Relaxed structures: YIr2GaSi

Films of YIr2GaSi with (100) faces were cut to different thicknesses. Each has the bulk's composition, and bare surfaces. Indices refer to the conventional cell of the ordered crystal (P4/nmm). The in-plane lattice was held at the bulk's, and all atoms relaxed.

The (100) surface of YIr2GaSi (P4/nmm), 4.1 Å film, relaxed in r2SCAN:
10
Lattice="4.0913 0 0 0 10.2154 0 0 0 15.0308" pbc="T T F"
Si 2.046 9.104 6.317
Ga 0 5.288 6.576
Ir 0 10.178 6.558
Ir 2.046 6.753 6.663
Y 2.046 2.291 6.772
Y 0 7.924 8.259
Ir 0 3.463 8.367
Ir 2.046 0.037 8.473
Ga 2.046 4.927 8.455
Si 0 1.112 8.714

The (100) surface of YIr2GaSi (P4/nmm), 4.1 Å film, relaxed in PBEsol:
10
Lattice="4.0663 0 0 0 10.2014 0 0 0 15.0308" pbc="T T F"
Si 2.033 9.093 6.292
Ga 0 5.309 6.581
Ir 0 10.185 6.559
Ir 2.033 6.765 6.705
Y 2.033 2.248 6.765
Ir 0 3.437 8.326
Y 0 7.953 8.266
Ir 2.033 0.016 8.471
Ga 2.033 4.892 8.45
Si 0 1.108 8.738

The (100) surface of YIr2GaSi (P4/nmm), 4.1 Å film, relaxed in r2SCAN+SOC:
10
Lattice="4.0874 0 0 0 10.2276 0 0 0 15.0308" pbc="T T F"
Si 2.044 9.107 6.322
Ga 0 5.292 6.577
Ir 0 10.187 6.564
Ir 2.044 6.754 6.656
Y 2.044 2.303 6.77
Y 0 7.925 8.261
Ir 0 3.474 8.374
Ir 2.044 0.04 8.467
Ga 2.044 4.936 8.454
Si 0 1.121 8.709

The (100) surface of YIr2GaSi (P4/nmm), 6.1 Å film, relaxed in r2SCAN:
15
Lattice="4.0913 0 0 0 10.2154 0 0 0 17.0615" pbc="T T F"
Ga 0 5.205 6.441
Si 2.046 8.998 6.359
Ir 2.046 6.654 6.471
Ir 0 10.093 6.599
Y 2.046 2.446 6.74
Ir 2.046 0.023 8.531
Si 0 1.2 8.531
Ir 0 3.577 8.531
Ga 2.046 5.221 8.531
Y 0 7.637 8.531
Y 2.046 2.446 10.321
Ir 0 10.093 10.463
Ga 0 5.205 10.621
Ir 2.046 6.654 10.59
Si 2.046 8.998 10.702

The (100) surface of YIr2GaSi (P4/nmm), 6.1 Å film, relaxed in PBEsol:
15
Lattice="4.0663 0 0 0 10.2014 0 0 0 17.0615" pbc="T T F"
Ga 0 5.195 6.444
Si 2.033 8.982 6.361
Ir 2.033 6.647 6.489
Ir 0 10.093 6.602
Y 2.033 2.43 6.755
Ir 2.033 0.019 8.531
Si 0 1.21 8.531
Ir 0 3.575 8.531
Ga 2.033 5.207 8.531
Y 0 7.628 8.531
Y 2.033 2.43 10.307
Ir 0 10.093 10.46
Ga 0 5.195 10.617
Ir 2.033 6.647 10.573
Si 2.033 8.982 10.7

The (100) surface of YIr2GaSi (P4/nmm), 6.1 Å film, relaxed in r2SCAN+SOC:
15
Lattice="4.0874 0 0 0 10.2276 0 0 0 17.0615" pbc="T T F"
Ga 0 5.21 6.442
Si 2.044 9.002 6.365
Ir 2.044 6.655 6.466
Ir 0 10.106 6.603
Y 2.044 2.452 6.74
Ir 2.044 0.022 8.531
Si 0 1.21 8.531
Ir 0 3.584 8.531
Ga 2.044 5.231 8.531
Y 0 7.651 8.531
Y 2.044 2.452 10.322
Ir 0 10.106 10.459
Ga 0 5.21 10.619
Ir 2.044 6.655 10.596
Si 2.044 9.002 10.696

The (100) surface of YIr2GaSi (P4/nmm), 8.1 Å film, relaxed in r2SCAN:
20
Lattice="4.0913 0 0 0 10.2154 0 0 0 19.0923" pbc="T T F"
Ga 0 5.292 6.369
Si 2.046 9.071 6.382
Ir 2.046 6.726 6.467
Ir 0 10.155 6.635
Y 2.046 2.379 6.695
Ir 0 3.662 8.362
Ga 2.046 5.222 8.517
Y 0 7.667 8.464
Ir 2.046 0.057 8.558
Si 0 1.304 8.56
Si 2.046 8.911 10.532
Ir 0 10.158 10.534
Y 2.046 2.549 10.629
Ga 0 4.994 10.576
Ir 2.046 6.554 10.73
Y 0 7.836 12.397
Ir 2.046 0.06 12.457
Ir 0 3.489 12.625
Si 0 1.145 12.71
Ga 2.046 4.924 12.723

The (100) surface of YIr2GaSi (P4/nmm), 8.1 Å film, relaxed in PBEsol:
20
Lattice="4.0663 0 0 0 10.2014 0 0 0 19.0923" pbc="T T F"
Ga 0 5.295 6.377
Si 2.033 9.07 6.387
Ir 2.033 6.733 6.492
Ir 0 10.175 6.648
Y 2.033 2.375 6.72
Ir 0 3.666 8.366
Ga 2.033 5.223 8.521
Y 0 7.668 8.46
Ir 2.033 0.062 8.564
Si 0 1.322 8.581
Si 2.033 8.88 10.511
Ir 0 10.14 10.528
Y 2.033 2.533 10.632
Ga 0 4.979 10.571
Ir 2.033 6.535 10.727
Ir 2.033 0.027 12.444
Y 0 7.826 12.372
Ir 0 3.469 12.601
Si 0 1.131 12.705
Ga 2.033 4.907 12.715

The (100) surface of YIr2GaSi (P4/nmm), 8.1 Å film, relaxed in r2SCAN+SOC:
20
Lattice="4.0874 0 0 0 10.2276 0 0 0 19.0923" pbc="T T F"
Ga 0 5.285 6.372
Si 2.044 9.066 6.393
Ir 2.044 6.716 6.472
Ir 0 10.161 6.639
Y 2.044 2.394 6.698
Ir 0 3.658 8.367
Ga 2.044 5.222 8.524
Y 0 7.67 8.466
Ir 2.044 0.046 8.56
Si 0 1.306 8.557
Si 2.044 8.922 10.536
Ir 0 10.182 10.532
Y 2.044 2.557 10.626
Ga 0 5.005 10.568
Ir 2.044 6.57 10.726
Y 0 7.833 12.394
Ir 2.044 0.067 12.453
Ir 0 3.511 12.62
Si 0 1.162 12.699
Ga 2.044 4.942 12.72

The (100) surface of YIr2GaSi (P4/nmm), 10.2 Å film, relaxed in r2SCAN:
25
Lattice="4.0913 0 0 0 10.2154 0 0 0 21.1231" pbc="T T F"
Si 2.046 9.096 6.338
Ga 0 5.291 6.385
Ir 2.046 6.739 6.441
Ir 0 10.153 6.643
Y 2.046 2.268 6.659
Ir 0 3.607 8.35
Ga 2.046 5.141 8.414
Y 0 7.667 8.436
Ir 2.046 0.017 8.586
Si 0 1.253 8.586
Y 2.046 2.568 10.562
Ga 0 5.001 10.562
Ir 2.046 6.506 10.562
Si 2.046 8.846 10.562
Ir 0 10.142 10.562
Ir 2.046 0.017 12.537
Si 0 1.253 12.537
Ga 2.046 5.141 12.709
Y 0 7.667 12.687
Ir 0 3.607 12.773
Y 2.046 2.268 14.464
Ir 0 10.153 14.48
Ga 0 5.291 14.738
Ir 2.046 6.739 14.682
Si 2.046 9.096 14.785

The (100) surface of YIr2GaSi (P4/nmm), 10.2 Å film, relaxed in PBEsol:
25
Lattice="4.0663 0 0 0 10.2014 0 0 0 21.1231" pbc="T T F"
Ga 0 5.294 6.402
Si 2.033 9.083 6.357
Ir 2.033 6.739 6.483
Y 2.033 2.261 6.693
Ir 0 10.162 6.662
Ir 0 3.602 8.358
Ga 2.033 5.128 8.429
Y 0 7.656 8.455
Ir 2.033 0.012 8.597
Si 0 1.263 8.612
Y 2.033 2.553 10.562
Ga 0 4.974 10.562
Ir 2.033 6.482 10.562
Si 2.033 8.816 10.562
Ir 0 10.114 10.562
Ir 2.033 0.012 12.526
Si 0 1.263 12.511
Ga 2.033 5.128 12.695
Y 0 7.656 12.668
Ir 0 3.602 12.765
Y 2.033 2.261 14.43
Ir 0 10.162 14.461
Ir 2.033 6.739 14.64
Ga 0 5.294 14.722
Si 2.033 9.083 14.766

The (100) surface of YIr2GaSi (P4/nmm), 10.2 Å film, relaxed in r2SCAN+SOC:
25
Lattice="4.0874 0 0 0 10.2276 0 0 0 21.1231" pbc="T T F"
Ga 0 5.291 6.382
Ir 2.044 6.736 6.434
Si 2.044 9.094 6.357
Y 2.044 2.287 6.67
Ir 0 10.164 6.652
Ir 0 3.612 8.358
Ga 2.044 5.152 8.412
Y 0 7.669 8.44
Ir 2.044 0.012 8.591
Si 0 1.262 8.591
Y 2.044 2.586 10.562
Ga 0 5.017 10.562
Ir 2.044 6.516 10.562
Si 2.044 8.853 10.562
Ir 0 10.153 10.562
Ir 2.044 0.012 12.532
Si 0 1.262 12.532
Ga 2.044 5.152 12.711
Y 0 7.669 12.683
Ir 0 3.612 12.765
Y 2.044 2.287 14.453
Ir 0 10.164 14.471
Ga 0 5.291 14.741
Ir 2.044 6.736 14.689
Si 2.044 9.094 14.766
